Relaxed structures from a DFT study of these cases:
- tricarbonyl(trimethylenemethane)ruthenium adsorbed on a full inhibitor layer of bis(dimethylamino)dimethylsilane (bound by SiMe2(NMe2)2 → SiC4H12N* + C2H6N*; 1.3 per nm²) on bare C54-TiSi2(001)
- the reaction [C2H6N]* + Ru(tmm)(CO)3 → [C2H6N]Ru(tmm)(CO)2* + CO (Ru(tmm)(CO)3 = tricarbonyl(trimethylenemethane)ruthenium) at a full inhibitor layer of bis(dimethylamino)dimethylsilane (bound by SiMe2(NMe2)2 → SiC4H12N* + C2H6N*; 1.3 per nm²) on bare C54-TiSi2(001)
- tricarbonyl(trimethylenemethane)ruthenium adsorbed on a full inhibitor layer of bis(dimethylamino)dimethylsilane (bound by SiMe2(NMe2)2 → SiC4H12N* + C2H6N*; 1.3 per nm²), less one molecule per cell, on bare C54-TiSi2(001)
- the reaction Ru(tmm)(CO)3 → Ru(CO)3* + tmm* (Ru(tmm)(CO)3 = tricarbonyl(trimethylenemethane)ruthenium) at a full inhibitor layer of bis(dimethylamino)dimethylsilane (bound by SiMe2(NMe2)2 → SiC4H12N* + C2H6N*; 1.3 per nm²), less one molecule per cell, on bare C54-TiSi2(001)

They can include metastable forms and reference structures, such as a clean host or a free molecule. Learned potentials proposed many of the starting structures, and made any amorphous part.

A slab (C19H42N4O3RuSi66Ti32), relaxed in r2SCAN+rVV10 with the first 48 atoms held:
167
Lattice="12.5473 0 0 -1.763 12.492 0 0 0 27.5" pbc="T T F"
Si 4.962 0.254 6
Ti 2.242 0.781 6
Si 12.07 1.307 6
Si 9.447 1.816 6
Ti 6.727 2.342 6
Si 4.008 2.869 6
Si 1.384 3.377 6
Ti 11.212 3.904 6
Si 8.493 4.43 6
Si 5.869 4.939 6
Ti 3.15 5.465 6
Si 0.43 5.992 6
Si 10.354 6.5 6
Ti 7.634 7.027 6
Si 4.915 7.553 6
Si 2.292 8.062 6
Ti -0.428 8.588 6
Si 9.4 9.115 6
Si 6.776 9.623 6
Ti 4.057 10.15 6
Si 1.338 10.676 6
Si -1.286 11.184 6
Ti 8.542 11.711 6
Si 5.822 12.238 6
Ti 0 0 8.127
Si 9.828 0.527 8.127
Si 7.204 1.035 8.127
Ti 4.485 1.562 8.127
Si 1.765 2.088 8.127
Si 11.689 2.596 8.127
Ti 8.97 3.123 8.127
Si 6.25 3.65 8.127
Si 3.627 4.158 8.127
Ti 0.907 4.684 8.127
Si 10.735 5.211 8.127
Si 8.112 5.719 8.127
Ti 5.392 6.246 8.127
Si 2.673 6.773 8.127
Si 0.049 7.281 8.127
Ti 9.877 7.808 8.127
Si 7.158 8.334 8.127
Si 4.534 8.842 8.127
Ti 1.815 9.369 8.127
Si -0.905 9.896 8.127
Si 9.019 10.404 8.127
Ti 6.299 10.931 8.127
Si 3.58 11.457 8.127
Si 0.956 11.965 8.127
Si 8.059 2.06 10.228
Si 10.803 8.842 10.235
Ti 4.515 12.489 10.238
Si 3.557 0.533 10.269
Si 0.937 1.017 10.336
Ti 10.761 1.525 10.308
Si 5.412 2.606 10.307
Ti 2.706 3.111 10.285
Si 0.029 3.611 10.324
Si 9.875 4.158 10.278
Ti 7.19 4.688 10.305
Si 4.507 5.204 10.298
Si 1.828 5.742 10.263
Ti 11.665 6.239 10.286
Si 8.95 6.776 10.316
Si 6.3 7.335 10.27
Ti 3.607 7.832 10.305
Si 0.872 8.36 10.311
Ti 8.104 9.366 10.256
Si 5.366 9.878 10.304
Si 2.766 10.397 10.292
Ti 0.039 10.918 10.259
Si 9.863 11.446 10.271
Si 7.236 11.935 10.268
Si 10.211 2.9 12.343
Si 7.655 3.178 12.296
Si 2.395 4.474 12.34
Si -0.615 4.752 12.342
Si 6.67 6.169 12.328
Si 11.157 7.683 12.301
Si 4.98 11.182 12.348
Ti 8.475 0.75 12.368
Si 5.773 1.287 12.36
Si 3.196 1.702 12.369
Si 4.099 6.44 12.366
Si 8.548 8.067 12.406
Si 0.507 9.649 12.438
Ti 10.311 10.109 12.385
Si 7.643 10.719 12.383
Ti 2.275 11.721 12.404
Si -0.499 12.167 12.398
Si 11.163 0.163 12.495
Ti 1.301 6.907 12.512
Si 3.1 9.094 12.508
Ti 0.461 2.324 12.596
Ti 5.003 3.907 12.638
Ti 9.363 5.433 12.606
Ti 5.86 8.632 12.593
C 0.931 4.978 13.382
O 1.04 6.031 14.258
N 4.993 3.692 14.598
N 9.349 5.487 14.574
Si 11.388 0.7 14.762
H 7.6 4.345 14.828
H 11.118 6.626 14.796
N 5.552 8.891 14.848
Si 3.723 9.054 14.789
N 0.115 2.005 14.867
H 6.42 2.161 14.895
H 3.535 5.195 14.874
H 3.615 11.606 14.876
H 1.736 0.648 15.1
H 11.288 3.613 15.111
H 5.56 6.775 15.068
H 5.919 10.965 15.094
H 9.373 2.136 15.254
C 10.223 6.322 15.342
H -1.399 11.241 15.251
H 2.131 2.346 15.383
C 5.624 2.682 15.426
C 8.341 4.884 15.42
H 7.109 7.576 15.362
H 7.303 9.914 15.423
H 2.104 10.786 15.356
C 3.199 10.754 15.425
C 1.368 1.577 15.53
C 4.119 4.48 15.451
C 6.028 7.653 15.508
C 6.22 10.017 15.535
H 9.106 0.42 15.594
C -0.367 3.208 15.589
H 0.406 3.975 15.573
H 9.446 10.886 15.578
C 9.832 1.239 15.674
H 9.722 7.213 15.736
C 10.224 11.652 15.664
H 4.889 1.929 15.755
H 3.112 6.839 15.852
H 3.41 3.839 15.997
H 7.807 5.637 16.018
C 2.966 7.897 16.042
H 1.887 8.073 16.038
H 8.799 4.185 16.138
H 4.697 5.023 16.214
H 10.658 5.677 16.192
H 6.054 3.132 16.333
H 3.451 10.891 16.482
H 1.21 1.442 16.608
H 11.949 2.964 16.632
H 5.821 7.671 16.585
H 5.976 10.017 16.605
H 10.004 1.413 16.741
H 0.758 6.037 16.73
H -0.394 8.26 16.735
H 10.378 11.837 16.732
H 3.334 8.133 17.046
C 0.458 5.923 17.767
C -0.665 8.078 17.771
Ru 10.781 6.129 18.04
H 0.89 5.091 18.311
H -1.092 8.914 18.311
C 10.414 4.355 18.536
C 9.077 6.8 18.493
C 0.021 7.063 18.499
O 8.055 7.235 18.8
O 10.236 3.271 18.889
C -0.612 6.734 19.758
H -0.213 5.909 20.337
H -1.064 7.532 20.335

A slab (C18H42N4O2RuSi66Ti32), relaxed in r2SCAN+rVV10 with the first 48 atoms held:
165
Lattice="12.5473 0 0 -1.763 12.492 0 0 0 27.5" pbc="T T F"
Si 4.962 0.254 6
Ti 2.242 0.781 6
Si 12.07 1.307 6
Si 9.447 1.816 6
Ti 6.727 2.342 6
Si 4.008 2.869 6
Si 1.384 3.377 6
Ti 11.212 3.904 6
Si 8.493 4.43 6
Si 5.869 4.939 6
Ti 3.15 5.465 6
Si 0.43 5.992 6
Si 10.354 6.5 6
Ti 7.634 7.027 6
Si 4.915 7.553 6
Si 2.292 8.062 6
Ti -0.428 8.588 6
Si 9.4 9.115 6
Si 6.776 9.623 6
Ti 4.057 10.15 6
Si 1.338 10.676 6
Si -1.286 11.184 6
Ti 8.542 11.711 6
Si 5.822 12.238 6
Ti 0 0 8.127
Si 9.828 0.527 8.127
Si 7.204 1.035 8.127
Ti 4.485 1.562 8.127
Si 1.765 2.088 8.127
Si 11.689 2.596 8.127
Ti 8.97 3.123 8.127
Si 6.25 3.65 8.127
Si 3.627 4.158 8.127
Ti 0.907 4.684 8.127
Si 10.735 5.211 8.127
Si 8.112 5.719 8.127
Ti 5.392 6.246 8.127
Si 2.673 6.773 8.127
Si 0.049 7.281 8.127
Ti 9.877 7.808 8.127
Si 7.158 8.334 8.127
Si 4.534 8.842 8.127
Ti 1.815 9.369 8.127
Si -0.905 9.896 8.127
Si 9.019 10.404 8.127
Ti 6.299 10.931 8.127
Si 3.58 11.457 8.127
Si 0.956 11.965 8.127
Si 3.568 0.51 10.247
Si 8.049 2.108 10.233
Si 10.785 8.865 10.228
Ti 8.095 9.383 10.237
Ti 0.038 10.911 10.219
Ti 6.286 0.004 10.272
Si 0.942 0.998 10.317
Ti 10.745 1.561 10.336
Si 5.375 2.651 10.288
Ti 2.697 3.117 10.306
Si 0.018 3.574 10.256
Si 9.867 4.186 10.33
Ti 7.165 4.71 10.291
Si 4.468 5.216 10.305
Si 1.82 5.725 10.263
Ti -0.874 6.227 10.322
Si 8.964 6.756 10.314
Si 6.297 7.326 10.289
Ti 3.574 7.831 10.332
Si 0.856 8.364 10.303
Si 5.369 9.848 10.279
Si 2.778 10.386 10.305
Si 9.863 11.462 10.268
Si 7.231 11.942 10.267
Ti 8.458 0.791 12.321
Si 5.749 1.409 12.316
Si 3.199 1.652 12.336
Si 7.632 3.259 12.311
Si -0.428 4.666 12.322
Si 11.096 7.718 12.298
Si 8.54 8.077 12.318
Si 5.076 11.086 12.293
Si 10.174 2.958 12.414
Si 2.114 4.531 12.353
Si 6.672 6.132 12.354
Si 4.049 6.441 12.376
Ti 1.217 6.985 12.404
Ti 10.315 10.15 12.377
Si 7.648 10.752 12.404
Ti 2.332 11.725 12.393
Si -0.414 12.099 12.359
Si 11.104 0.186 12.471
Ti 0.488 2.23 12.548
Si 0.475 9.703 12.454
Ti 4.908 3.917 12.646
Ti 5.856 8.619 12.586
Si 2.859 9.06 12.604
Ti 9.432 5.56 12.714
H -0.146 6.638 14.187
N 4.871 3.728 14.613
H 7.646 7.33 14.623
Si 11.57 0.573 14.725
Si 3.602 9.58 14.746
H 2.745 11.99 14.711
N 0.495 1.659 14.785
N 5.299 8.878 14.849
H 6.441 2.332 14.857
H 7.371 4.902 14.878
N 9.239 5.956 14.937
H 4.489 12.007 14.915
H 1.889 0.064 14.972
H 3.3 5.099 14.955
H -1.478 10.894 15.016
H 11.95 3.457 15.099
H 4.31 7.028 15.091
H 9.169 8.068 15.113
H -1.159 8.595 15.073
H 8.791 3.895 15.208
H 0.986 5.562 15.221
C 0.252 6.352 15.166
H 6.353 10.685 15.166
C 3.593 11.441 15.163
H 2.554 1.677 15.252
H 1.149 3.571 15.339
C 8.528 7.2 15.258
C 1.681 1.037 15.412
C 5.635 2.797 15.424
C 8.343 4.871 15.393
H 6.034 6.944 15.393
H 9.341 10.76 15.407
H 9.88 2.262 15.512
C 0.275 2.935 15.488
C 3.953 4.417 15.501
C 5.151 7.562 15.526
C 10.225 11.401 15.493
C 6.221 9.718 15.648
H 9.324 0.594 15.654
H 7.198 9.241 15.724
C 10.189 1.256 15.79
H 4.989 1.995 15.819
H 3.319 3.7 16.047
C -0.938 8.245 16.075
C 0.094 7.282 16.234
H 2.489 7.868 16.246
C 2.656 8.94 16.233
H 1.678 9.428 16.247
H 3.409 11.536 16.239
H 6.08 3.306 16.292
H 4.498 4.99 16.267
H 8.183 7.198 16.299
H 1.524 0.92 16.492
H 8.145 4.952 16.471
Ru 10.935 6.136 16.504
H 0.143 2.772 16.561
H 4.97 7.693 16.599
H 10.459 11.49 16.558
H 5.833 9.867 16.665
H 10.438 1.259 16.854
H -1.149 8.932 16.886
H 3.174 9.222 17.157
C 10.844 4.425 17.263
C 0.23 6.722 17.546
H 0.933 5.909 17.69
C 9.854 6.715 17.898
O 10.805 3.508 17.966
H 0.078 7.365 18.404
O 9.315 7.139 18.827

A slab (C13H24N2O3RuSi65Ti32), relaxed in r2SCAN+rVV10 with the first 48 atoms held:
140
Lattice="12.5473 0 0 -1.763 12.492 0 0 0 25" pbc="T T F"
Si 4.962 0.254 6
Ti 2.242 0.781 6
Si 12.07 1.307 6
Si 9.447 1.816 6
Ti 6.727 2.342 6
Si 4.008 2.869 6
Si 1.384 3.377 6
Ti 11.212 3.904 6
Si 8.493 4.43 6
Si 5.869 4.939 6
Ti 3.15 5.465 6
Si 0.43 5.992 6
Si 10.354 6.5 6
Ti 7.634 7.027 6
Si 4.915 7.553 6
Si 2.292 8.062 6
Ti -0.428 8.588 6
Si 9.4 9.115 6
Si 6.776 9.623 6
Ti 4.057 10.15 6
Si 1.338 10.676 6
Si -1.286 11.184 6
Ti 8.542 11.711 6
Si 5.822 12.238 6
Ti 0 0 8.127
Si 9.828 0.527 8.127
Si 7.204 1.035 8.127
Ti 4.485 1.562 8.127
Si 1.765 2.088 8.127
Si 11.689 2.596 8.127
Ti 8.97 3.123 8.127
Si 6.25 3.65 8.127
Si 3.627 4.158 8.127
Ti 0.907 4.684 8.127
Si 10.735 5.211 8.127
Si 8.112 5.719 8.127
Ti 5.392 6.246 8.127
Si 2.673 6.773 8.127
Si 0.049 7.281 8.127
Ti 9.877 7.808 8.127
Si 7.158 8.334 8.127
Si 4.534 8.842 8.127
Ti 1.815 9.369 8.127
Si -0.905 9.896 8.127
Si 9.019 10.404 8.127
Ti 6.299 10.931 8.127
Si 3.58 11.457 8.127
Si 0.956 11.965 8.127
Si 8.031 2.11 10.247
Ti 2.705 3.123 10.248
Si 9.905 4.139 10.232
Si 8.955 6.759 10.239
Si 10.821 8.829 10.246
Ti 6.29 0.011 10.269
Si 3.559 0.547 10.255
Si 0.931 1.04 10.287
Ti 10.755 1.541 10.328
Si 5.385 2.642 10.291
Si 0.021 3.59 10.273
Ti 7.199 4.678 10.254
Si 4.485 5.215 10.325
Si 1.85 5.711 10.299
Ti 11.666 6.23 10.29
Si 6.31 7.277 10.296
Ti 8.113 9.37 10.315
Si 5.373 9.868 10.288
Si 2.749 10.389 10.285
Ti 0.023 10.934 10.286
Si 9.862 11.476 10.261
Si 7.219 11.976 10.251
Ti 3.586 7.804 10.364
Si 0.909 8.351 10.372
Si 5.763 1.387 12.333
Si 3.134 1.753 12.331
Si 10.222 2.972 12.312
Si -0.378 4.777 12.32
Ti 9.447 5.442 12.35
Si 6.677 5.992 12.335
Ti 10.216 10.115 12.328
Si -0.595 12.253 12.328
Ti 8.417 0.796 12.356
Si 7.638 3.303 12.35
Si 2.226 4.436 12.359
Si 11.102 7.645 12.358
Si 8.613 7.868 12.36
Si 7.547 10.87 12.388
Si 4.994 11.09 12.367
Ti 2.276 11.714 12.429
Si 11.102 0.187 12.547
Ti 5.94 8.591 12.541
Si 0.259 9.534 12.46
Ti 0.447 2.307 12.562
Si 4.107 6.497 12.557
Ti 1.288 6.912 12.56
Si 3.239 9.197 12.59
Ti 4.944 3.914 12.676
C 1.633 9.994 13.687
C 4.368 7.821 13.969
O 1.62 11.277 14.17
O 5.566 8.139 14.409
N 5.186 3.79 14.619
H 0.139 6.813 14.576
H 1.624 5.756 14.716
Si 11.457 0.781 14.795
N 0.215 2.075 14.824
H 4.524 1.796 14.908
C 1.2 6.751 14.859
Ru 2.636 8.548 14.876
H 1.865 0.728 15.025
H 5.823 5.787 14.962
H 11.409 3.697 15.085
H -1.312 11.337 15.246
H 9.49 2.279 15.319
H 2.229 2.432 15.337
C 5.071 2.583 15.423
H 0.557 4.073 15.41
C 5.804 4.815 15.449
C 1.483 1.645 15.469
C -0.216 3.311 15.516
H 9.538 10.977 15.627
H 9.2 0.58 15.707
C 9.947 1.382 15.741
H 6.068 2.188 15.678
H 6.839 4.535 15.703
C 3.636 9.897 15.673
C 10.32 11.743 15.684
H -0.014 8.861 15.936
C 1.514 7.346 16.152
O 4.239 10.717 16.21
H 3.319 6.17 16.315
H 4.561 2.799 16.373
H 5.262 4.92 16.4
C 0.929 8.609 16.406
H 1.332 1.487 16.544
H -0.371 3.125 16.585
C 2.833 7.091 16.611
H 10.508 11.935 16.745
H 10.164 1.571 16.796
H 1.188 9.148 17.309
H 3.184 7.561 17.521

A slab (C13H24N2O3RuSi65Ti32), relaxed in r2SCAN+rVV10 with the first 48 atoms held:
140
Lattice="12.5473 0 0 -1.763 12.492 0 0 0 25" pbc="T T F"
Si 4.962 0.254 6
Ti 2.242 0.781 6
Si 12.07 1.307 6
Si 9.447 1.816 6
Ti 6.727 2.342 6
Si 4.008 2.869 6
Si 1.384 3.377 6
Ti 11.212 3.904 6
Si 8.493 4.43 6
Si 5.869 4.939 6
Ti 3.15 5.465 6
Si 0.43 5.992 6
Si 10.354 6.5 6
Ti 7.634 7.027 6
Si 4.915 7.553 6
Si 2.292 8.062 6
Ti -0.428 8.588 6
Si 9.4 9.115 6
Si 6.776 9.623 6
Ti 4.057 10.15 6
Si 1.338 10.676 6
Si -1.286 11.184 6
Ti 8.542 11.711 6
Si 5.822 12.238 6
Ti 0 0 8.127
Si 9.828 0.527 8.127
Si 7.204 1.035 8.127
Ti 4.485 1.562 8.127
Si 1.765 2.088 8.127
Si 11.689 2.596 8.127
Ti 8.97 3.123 8.127
Si 6.25 3.65 8.127
Si 3.627 4.158 8.127
Ti 0.907 4.684 8.127
Si 10.735 5.211 8.127
Si 8.112 5.719 8.127
Ti 5.392 6.246 8.127
Si 2.673 6.773 8.127
Si 0.049 7.281 8.127
Ti 9.877 7.808 8.127
Si 7.158 8.334 8.127
Si 4.534 8.842 8.127
Ti 1.815 9.369 8.127
Si -0.905 9.896 8.127
Si 9.019 10.404 8.127
Ti 6.299 10.931 8.127
Si 3.58 11.457 8.127
Si 0.956 11.965 8.127
Si 9.901 4.14 10.238
Si 8.945 6.763 10.24
Si 10.797 8.845 10.239
Ti 6.278 0.011 10.275
Si 3.58 0.505 10.268
Si 0.941 1.047 10.298
Ti 10.754 1.547 10.341
Si 8.018 2.116 10.254
Si 5.371 2.645 10.291
Ti 2.696 3.124 10.273
Si 0.024 3.599 10.271
Ti 7.194 4.684 10.262
Si 4.479 5.188 10.293
Si 1.829 5.731 10.272
Ti 11.662 6.247 10.314
Si 6.303 7.273 10.288
Ti 3.596 7.83 10.339
Si 0.909 8.341 10.277
Ti 8.093 9.368 10.341
Si 5.345 9.881 10.28
Si 2.744 10.4 10.315
Ti 0.002 10.941 10.263
Si 9.853 11.482 10.261
Si 7.201 11.984 10.251
Si 5.748 1.403 12.331
Si 3.176 1.694 12.327
Si 10.198 2.966 12.327
Si -0.385 4.775 12.329
Si 11.149 7.714 12.348
Si 0.539 9.575 12.335
Ti 10.306 10.157 12.325
Ti 8.411 0.796 12.358
Si 7.636 3.325 12.367
Si 2.169 4.514 12.352
Ti 9.447 5.444 12.355
Si 6.715 6.015 12.377
Si 4.101 6.408 12.354
Si 8.633 7.87 12.359
Si 7.581 10.887 12.375
Si 4.993 11.093 12.351
Si -0.542 12.265 12.352
Ti 1.362 7.056 12.474
Ti 5.83 8.569 12.495
Ti 2.276 11.678 12.471
Si 11.168 0.216 12.579
Ti 0.475 2.346 12.558
Ti 4.902 3.898 12.671
Si 3.142 9.202 12.786
O 1.242 6.872 14.537
C 2.051 7.791 14.514
O 6.019 8.524 14.549
C 4.803 8.692 14.469
C 2.629 10.594 14.453
O 2.258 11.767 14.538
N 4.879 3.783 14.623
Si 11.534 0.887 14.817
N 0.296 2.183 14.815
H 5.24 1.717 14.904
H 4.387 5.827 14.921
H 1.928 0.821 15.031
H 11.493 3.807 15.082
H 2.337 2.529 15.236
H 9.576 2.41 15.306
H 0.651 4.206 15.319
H -1.271 11.426 15.323
C 1.578 1.767 15.438
C 5.235 2.653 15.462
C -0.112 3.442 15.485
C 4.659 4.936 15.484
Ru 3.171 9.037 15.459
H 9.28 0.726 15.743
C 10.031 1.524 15.751
H 9.592 11.142 15.789
C 10.393 11.887 15.771
H 6.232 2.794 15.908
H 5.562 5.169 16.068
H 3.849 4.733 16.2
H 4.524 2.547 16.295
H 1.461 1.669 16.524
H -0.223 3.283 16.564
H 10.258 1.742 16.799
H 10.63 12.137 16.809
C 4.152 10.166 17.15
C 1.855 9.433 17.243
H 5.213 9.964 17.232
H 3.849 11.205 17.198
C 3.636 7.812 17.287
H 1.504 10.457 17.291
H 4.686 7.561 17.375
H 1.115 8.658 17.406
H 2.929 7.008 17.456
C 3.224 9.156 17.547

A slab (C13H24N2O3RuSi65Ti32), relaxed in r2SCAN+rVV10 with the first 48 atoms held:
140
Lattice="12.5473 0 0 -1.763 12.492 0 0 0 25" pbc="T T F"
Si 4.962 0.254 6
Ti 2.242 0.781 6
Si 12.07 1.307 6
Si 9.447 1.816 6
Ti 6.727 2.342 6
Si 4.008 2.869 6
Si 1.384 3.377 6
Ti 11.212 3.904 6
Si 8.493 4.43 6
Si 5.869 4.939 6
Ti 3.15 5.465 6
Si 0.43 5.992 6
Si 10.354 6.5 6
Ti 7.634 7.027 6
Si 4.915 7.553 6
Si 2.292 8.062 6
Ti -0.428 8.588 6
Si 9.4 9.115 6
Si 6.776 9.623 6
Ti 4.057 10.15 6
Si 1.338 10.676 6
Si -1.286 11.184 6
Ti 8.542 11.711 6
Si 5.822 12.238 6
Ti 0 0 8.127
Si 9.828 0.527 8.127
Si 7.204 1.035 8.127
Ti 4.485 1.562 8.127
Si 1.765 2.088 8.127
Si 11.689 2.596 8.127
Ti 8.97 3.123 8.127
Si 6.25 3.65 8.127
Si 3.627 4.158 8.127
Ti 0.907 4.684 8.127
Si 10.735 5.211 8.127
Si 8.112 5.719 8.127
Ti 5.392 6.246 8.127
Si 2.673 6.773 8.127
Si 0.049 7.281 8.127
Ti 9.877 7.808 8.127
Si 7.158 8.334 8.127
Si 4.534 8.842 8.127
Ti 1.815 9.369 8.127
Si -0.905 9.896 8.127
Si 9.019 10.404 8.127
Ti 6.299 10.931 8.127
Si 3.58 11.457 8.127
Si 0.956 11.965 8.127
Si 3.543 0.529 10.246
Si 8.047 2.074 10.245
Ti 11.662 6.251 10.214
Si 2.73 10.423 10.247
Ti 4.506 12.485 10.238
Si 0.929 1.057 10.32
Ti 10.767 1.549 10.343
Si 5.401 2.592 10.322
Ti 2.688 3.129 10.307
Si -0.021 3.664 10.313
Si 9.887 4.164 10.266
Ti 7.184 4.685 10.329
Si 4.493 5.158 10.283
Si 1.845 5.721 10.261
Si 8.946 6.771 10.268
Si 6.296 7.334 10.264
Ti 3.605 7.817 10.301
Si 0.874 8.343 10.263
Si 10.821 8.813 10.317
Ti 8.102 9.373 10.316
Si 5.36 9.928 10.302
Ti 0.006 10.938 10.286
Si 9.859 11.442 10.289
Si 7.241 11.959 10.261
Si 3.252 1.684 12.336
Si 10.266 2.987 12.338
Si 7.682 3.194 12.342
Si 6.691 6.19 12.331
Si 4.09 6.356 12.337
Si 3.066 9.267 12.344
Ti 8.467 0.755 12.381
Si 5.822 1.215 12.401
Si 2.132 4.556 12.367
Si -0.449 5.038 12.386
Ti 9.411 5.494 12.436
Ti 1.394 7.055 12.389
Si 11.254 7.385 12.417
Si 0.495 9.541 12.366
Si 7.465 10.767 12.362
Si 4.903 11.232 12.426
Ti 2.24 11.718 12.387
Si -0.533 12.291 12.404
Si 8.617 8.04 12.459
Ti 5.737 8.583 12.479
Ti 10.303 10.109 12.516
Si 11.209 0.22 12.596
Ti 0.421 2.416 12.568
Ti 4.972 3.883 12.643
C 9.27 8.75 14.245
H 9.869 5.253 14.451
O 10.076 9.698 14.464
N 5.028 3.899 14.607
O 5.778 8.429 14.708
Si 11.522 1.087 14.818
N 0.295 2.386 14.802
H 5.814 1.954 14.895
H 4.236 5.843 14.885
H 1.901 1.007 15.035
H 8.139 4.78 14.957
H 11.495 4.005 15.076
C 8.977 5.462 15.069
H 2.351 2.715 15.164
H 9.554 2.666 15.168
C 6.782 8.019 15.168
H 0.653 4.401 15.318
C 1.583 1.975 15.413
C 5.497 2.826 15.466
C -0.112 3.637 15.477
C 4.618 5.001 15.461
H 9.219 0.996 15.636
C 9.981 1.786 15.647
H -1.318 11.694 15.621
H 11.202 6.752 15.695
Ru 8.481 7.597 15.777
C 10.368 12.253 15.983
H 6.35 3.157 16.08
H 5.461 5.364 16.069
H 4.706 2.507 16.164
H 3.83 4.68 16.161
H 9.563 11.539 16.15
C 9.383 5.809 16.411
H 1.488 1.918 16.504
C 10.452 6.753 16.479
H -0.227 3.473 16.555
H 10.176 2.025 16.697
H 12.379 0.213 16.949
C 8.527 9.01 17.008
H 7.46 5.31 17.264
C 8.341 5.93 17.365
H 10.763 7.124 17.448
O 8.558 9.824 17.818
H 8.573 6.291 18.359

A slab (C13H24N2O3RuSi65Ti32), relaxed in r2SCAN+rVV10 with the first 48 atoms held:
140
Lattice="12.5473 0 0 -1.763 12.492 0 0 0 25" pbc="T T F"
Si 4.962 0.254 6
Ti 2.242 0.781 6
Si 12.07 1.307 6
Si 9.447 1.816 6
Ti 6.727 2.342 6
Si 4.008 2.869 6
Si 1.384 3.377 6
Ti 11.212 3.904 6
Si 8.493 4.43 6
Si 5.869 4.939 6
Ti 3.15 5.465 6
Si 0.43 5.992 6
Si 10.354 6.5 6
Ti 7.634 7.027 6
Si 4.915 7.553 6
Si 2.292 8.062 6
Ti -0.428 8.588 6
Si 9.4 9.115 6
Si 6.776 9.623 6
Ti 4.057 10.15 6
Si 1.338 10.676 6
Si -1.286 11.184 6
Ti 8.542 11.711 6
Si 5.822 12.238 6
Ti 0 0 8.127
Si 9.828 0.527 8.127
Si 7.204 1.035 8.127
Ti 4.485 1.562 8.127
Si 1.765 2.088 8.127
Si 11.689 2.596 8.127
Ti 8.97 3.123 8.127
Si 6.25 3.65 8.127
Si 3.627 4.158 8.127
Ti 0.907 4.684 8.127
Si 10.735 5.211 8.127
Si 8.112 5.719 8.127
Ti 5.392 6.246 8.127
Si 2.673 6.773 8.127
Si 0.049 7.281 8.127
Ti 9.877 7.808 8.127
Si 7.158 8.334 8.127
Si 4.534 8.842 8.127
Ti 1.815 9.369 8.127
Si -0.905 9.896 8.127
Si 9.019 10.404 8.127
Ti 6.299 10.931 8.127
Si 3.58 11.457 8.127
Si 0.956 11.965 8.127
Si 3.554 0.526 10.239
Si 8.053 2.061 10.238
Si 0.881 8.323 10.246
Si 2.749 10.406 10.244
Si 0.926 1.075 10.301
Ti 10.772 1.542 10.323
Si 5.403 2.591 10.314
Ti 2.692 3.132 10.301
Si -0.038 3.686 10.323
Si 9.885 4.168 10.286
Ti 7.183 4.669 10.304
Si 4.487 5.164 10.281
Si 1.844 5.723 10.258
Ti 11.646 6.27 10.277
Si 8.954 6.782 10.326
Si 6.303 7.316 10.255
Ti 3.611 7.81 10.291
Si 10.813 8.799 10.313
Ti 8.102 9.369 10.302
Si 5.366 9.91 10.302
Ti 0.022 10.937 10.303
Si 9.863 11.465 10.257
Si 7.234 11.951 10.266
Ti 4.507 12.473 10.251
Si 3.245 1.678 12.324
Si 10.251 2.922 12.324
Si 7.648 3.17 12.319
Si 6.625 6.113 12.301
Si 4.082 6.367 12.339
Si 0.531 9.468 12.335
Ti 8.459 0.743 12.381
Si 5.808 1.229 12.393
Si 2.129 4.546 12.359
Ti 1.416 7.048 12.394
Si 8.479 7.985 12.426
Si 3.092 9.258 12.355
Si 7.544 10.777 12.372
Si 4.942 11.183 12.418
Ti 2.246 11.71 12.364
Si -0.538 12.348 12.366
Si -0.442 5.053 12.455
Ti 5.786 8.554 12.483
Ti 10.306 10.119 12.458
Si 11.199 0.223 12.579
Ti 0.422 2.411 12.556
Ti 4.961 3.88 12.637
Ti 9.341 5.391 12.553
Si 11.37 7.416 12.597
C 9.975 8.218 13.693
O 10.374 9.477 14.206
H 9.849 4.523 14.392
N 5.008 3.879 14.605
O 5.966 8.311 14.713
Si 11.612 0.984 14.81
N 0.371 2.294 14.799
C 7.054 7.859 14.847
H 5.781 1.93 14.898
H 8.109 4.441 14.942
C 9.024 5.029 14.932
H 4.252 5.839 14.879
H 2.003 0.941 15
H 11.549 3.877 15.117
H 2.42 2.654 15.158
H 9.572 2.426 15.265
H 0.699 4.312 15.326
Ru 8.759 7.278 15.319
C 1.667 1.895 15.397
H -1.143 11.584 15.4
C 5.461 2.802 15.468
C -0.044 3.528 15.494
C 4.585 4.978 15.457
H 11.378 6.186 15.46
C 10.102 1.603 15.745
H 9.41 0.755 15.811
C 10.532 12.076 15.831
H 9.758 11.317 15.926
H 6.308 3.128 16.093
H 3.758 4.668 16.115
H 5.407 5.31 16.109
H 4.663 2.485 16.157
C 9.454 5.536 16.226
C 10.622 6.341 16.221
H 1.577 1.817 16.487
C 8.919 8.745 16.46
H -0.136 3.355 16.574
H 10.343 1.901 16.769
H 10.78 12.431 16.836
H 7.455 5.379 17.035
C 8.394 5.914 17.091
H 10.939 6.818 17.14
O 8.995 9.552 17.272
H 8.623 6.39 18.037
